Relaxed point defects in ZrRhSi (Pnma)

Each is one defect in a periodic cell, named by the atoms that it adds and removes. Nearby atoms may have rearranged, and its site needn't be the most stable one. Unless it was free, the lattice is the bulk crystal's, which may come from another functional.

One Zr vacancy (Rh16Si16Zr15), relaxed in r2SCAN:
47
Lattice="-6.5758 0 7.4304 -6.5758 0 -7.4304 6.5758 -7.8583 0" pbc="T T T"
Si -1.493 -6.876 -6.59
Zr -3.446 -4.899 -6.104
Zr -6.702 -1.002 -5.094
Si -4.758 -2.961 -4.576
Rh -2.321 -6.876 -4.235
Rh -2.305 -2.974 -4.236
Rh -4.25 -4.91 -3.238
Rh -4.249 -1.01 -3.243
Si -1.808 -4.954 -2.857
Si -1.815 -0.979 -2.876
Si -8.384 -0.94 -2.857
Zr -6.47 -3.009 -2.338
Zr 0.105 -2.885 -2.338
Zr -3.123 -6.876 -1.379
Zr 3.365 -6.876 -1.435
Zr -3.207 -2.962 -1.414
Si 1.346 -4.972 -0.982
Si -5.23 -0.922 -0.982
Si -5.101 -4.941 -0.842
Rh -7.565 -4.914 -0.488
Rh -1.009 -4.914 -0.514
Rh -7.585 -0.98 -0.514
Rh -0.989 -0.979 -0.488
Rh 1.013 -6.876 0.471
Rh 0.978 -2.975 0.47
Rh -5.598 -2.918 0.47
Rh -5.615 -6.876 0.561
Si -1.47 -2.959 0.811
Si -8.046 -2.935 0.811
Si -1.428 -6.876 0.86
Zr -3.446 -0.995 1.326
Zr -3.405 -4.918 1.389
Zr -9.981 -0.976 1.389
Zr -6.702 -4.892 2.336
Zr -0.116 -4.909 2.341
Zr -6.692 -0.985 2.341
Si 1.816 -6.876 2.848
Si -4.758 -2.933 2.855
Si -4.762 -6.876 2.973
Rh -2.338 -6.876 3.196
Rh -2.305 -2.92 3.195
Rh -4.249 -4.884 4.187
Rh -4.25 -0.984 4.192
Si -1.815 -4.914 4.555
Zr 0.115 -6.876 5.082
Zr -3.207 -2.932 6.016
Si -5.101 -0.953 6.588

One Rh vacancy (Rh15Si16Zr16), relaxed in r2SCAN:
47
Lattice="-6.5758 0 7.4304 -6.5758 0 -7.4304 6.5758 -7.8583 0" pbc="T T T"
Si -1.44 -6.876 -6.662
Zr -3.392 -4.944 -6.052
Zr -6.684 -0.891 -5.149
Si -4.757 -2.93 -4.612
Rh -2.322 -6.876 -4.213
Rh -2.322 -2.955 -4.221
Rh -4.26 -4.874 -3.25
Rh -4.239 -1.021 -3.203
Si -1.809 -4.905 -2.886
Si -8.385 -0.989 -2.886
Si -1.812 -1.008 -2.871
Zr 0.09 -6.876 -2.296
Zr -6.426 -2.976 -2.349
Zr 0.15 -2.918 -2.349
Zr -3.224 -6.876 -1.421
Zr 3.382 -6.876 -1.401
Zr -3.155 -2.972 -1.378
Si -5.106 -4.975 -0.827
Si 1.473 -4.882 -0.842
Si -5.103 -1.012 -0.842
Rh -7.57 -4.877 -0.503
Rh -0.951 -4.885 -0.509
Rh -7.527 -1.009 -0.509
Rh -0.994 -1.017 -0.503
Rh 0.985 -6.876 0.485
Rh -5.611 -2.996 0.501
Rh 0.965 -2.898 0.501
Si -1.481 -6.876 0.777
Si -1.467 -2.958 0.889
Si -8.043 -2.936 0.889
Zr -3.379 -4.952 1.402
Zr -9.955 -0.941 1.402
Zr -3.392 -0.95 1.379
Zr -6.684 -5.003 2.282
Zr -0.109 -4.95 2.323
Zr -6.685 -0.943 2.323
Si -4.757 -2.964 2.819
Si 1.815 -6.876 2.909
Si -4.753 -6.876 2.982
Rh -2.293 -6.876 3.216
Rh -2.322 -2.939 3.21
Rh -4.239 -4.873 4.227
Rh -4.26 -1.02 4.18
Si -1.812 -4.886 4.559
Zr 0.066 -6.876 5.165
Zr -3.155 -2.922 6.052
Si -5.106 -0.918 6.603

One Si vacancy (Rh16Si15Zr16), relaxed in r2SCAN:
47
Lattice="-6.5758 0 7.4304 -6.5758 0 -7.4304 6.5758 -7.8583 0" pbc="T T T"
Si -1.471 -6.876 -6.575
Zr -3.408 -4.907 -6.061
Zr -6.695 -0.98 -5.098
Si -4.807 -2.993 -4.547
Rh -2.328 -6.876 -4.2
Rh -2.345 -2.955 -4.217
Rh -4.286 -4.926 -3.223
Rh -4.28 -1.008 -3.223
Si -1.845 -4.928 -2.877
Si -8.421 -0.965 -2.877
Si -1.837 -1.007 -2.868
Zr 0.121 -6.876 -2.331
Zr 0.08 -2.979 -2.292
Zr -6.496 -2.915 -2.292
Zr 3.377 -6.876 -1.382
Zr -3.188 -2.955 -1.37
Zr -3.09 -6.876 -1.291
Si 1.458 -4.911 -0.851
Si -5.118 -0.982 -0.851
Si -5.095 -4.911 -0.844
Rh -1.032 -4.977 -0.489
Rh -7.54 -4.91 -0.504
Rh -0.964 -0.984 -0.504
Rh -7.608 -0.917 -0.489
Rh -5.572 -6.876 0.504
Rh 1.007 -6.876 0.5
Rh 0.964 -2.955 0.52
Rh -5.612 -2.939 0.52
Si -1.46 -2.96 0.846
Si -8.035 -2.934 0.846
Zr -3.402 -4.849 1.404
Zr -9.978 -1.044 1.404
Zr -3.408 -0.987 1.37
Zr -0.187 -5.072 2.238
Zr -6.763 -0.821 2.238
Zr -6.695 -4.914 2.332
Si -4.711 -6.876 2.846
Si 1.826 -6.876 2.859
Si -4.807 -2.901 2.883
Rh -2.345 -2.939 3.214
Rh -2.31 -6.876 3.305
Rh -4.28 -4.885 4.207
Rh -4.286 -0.968 4.208
Si -1.837 -4.887 4.562
Zr 0.128 -6.876 5.094
Zr -3.188 -2.939 6.061
Si -5.095 -0.983 6.586
